Relaxed surfaces of ZnSnSb2 (I-42d)

Miller indices refer to the conventional cell with roughly a = 6.3 Å, c = 12.6 Å. A slab's termination, or an adsorbate's site, needn't be the most stable one. Unless it was free, the lattice is the bulk crystal's, which may come from another functional.

A (101) slab (12 Sb, 6 Sn and 6 Zn atoms), relaxed in r2SCAN with the first 12 atoms held:
24
Lattice="6.3114 0 0 -3.1557 7.0788 0 0 0 30.5225" pbc="T T F"
Sb 1.578 6.314 11.524
Zn 3.156 4.265 12.083
Sb 1.742 2.144 12.79
Zn 3.156 0.022 13.496
Sb -1.578 5.053 14.055
Sn 0 2.858 14.908
Sb 4.57 0.737 15.614
Sn 3.156 5.694 16.321
Sb 1.578 3.5 17.173
Zn 3.156 1.452 17.733
Sb -1.414 6.409 18.439
Zn 0 4.288 19.145
Sb 2.13 5.475 7.187
Zn 2.671 3.122 8.21
Sb 1.354 0.6 8.269
Sn 0.104 5.71 9.17
Sb 4.649 3.532 9.959
Sn 0.034 1.376 10.658
Sb 4.633 2.298 19.757
Sn 0.013 0.164 20.542
Sb 1.633 4.896 21.139
Sn 3.46 2.958 22.365
Zn -0.093 6.265 22.399
Sb 1.349 0.958 22.929

A (111) slab (20 Sb, 10 Sn and 10 Zn atoms), relaxed in r2SCAN with the first 16 atoms held:
40
Lattice="8.9257 0 0 -4.4629 13.4359 0 0 0 24.3868" pbc="T T F"
Sb 2.116 6.003 10.297
Sb 6.81 5.926 10.516
Zn 0 7.459 10.933
Sn 4.463 7.459 10.933
Sb 4.579 2.274 11.349
Sb -0.116 2.197 11.568
Sn 2.231 3.73 11.985
Zn 6.694 3.73 11.985
Sb -2.347 11.98 12.402
Sb 2.347 11.903 12.62
Zn 0 0 13.037
Sn 4.463 0 13.037
Sb 0.116 8.251 13.454
Sb 4.347 8.174 13.673
Sn -2.231 9.706 14.09
Zn 2.231 9.706 14.09
Sb 4.362 3.511 6.949
Sb 0.088 3.573 7.016
Sb 2.222 13.307 8.012
Sn 6.612 4.544 8.095
Zn 2.281 4.505 8.159
Zn 4.725 1.516 8.713
Sn 0.008 1.388 8.832
Sb 2.502 0.065 8.882
Sb 4.506 9.615 9.069
Sb -0.131 9.735 9.748
Zn -2.377 11.101 9.864
Sn 2.283 11.194 9.891
Sb 6.69 4.336 14.568
Zn 4.524 5.744 14.603
Sb 2.226 4.486 14.746
Sn -0.111 6.096 15.333
Sb -0.1 0.825 15.581
Zn 2.206 2.005 15.617
Sb 4.44 0.702 15.777
Zn 0.01 11.623 16.516
Sn 4.326 11.648 16.556
Sn 6.631 2.373 16.697
Sb 2.097 10.059 16.781
Sb -2.199 10.182 16.868
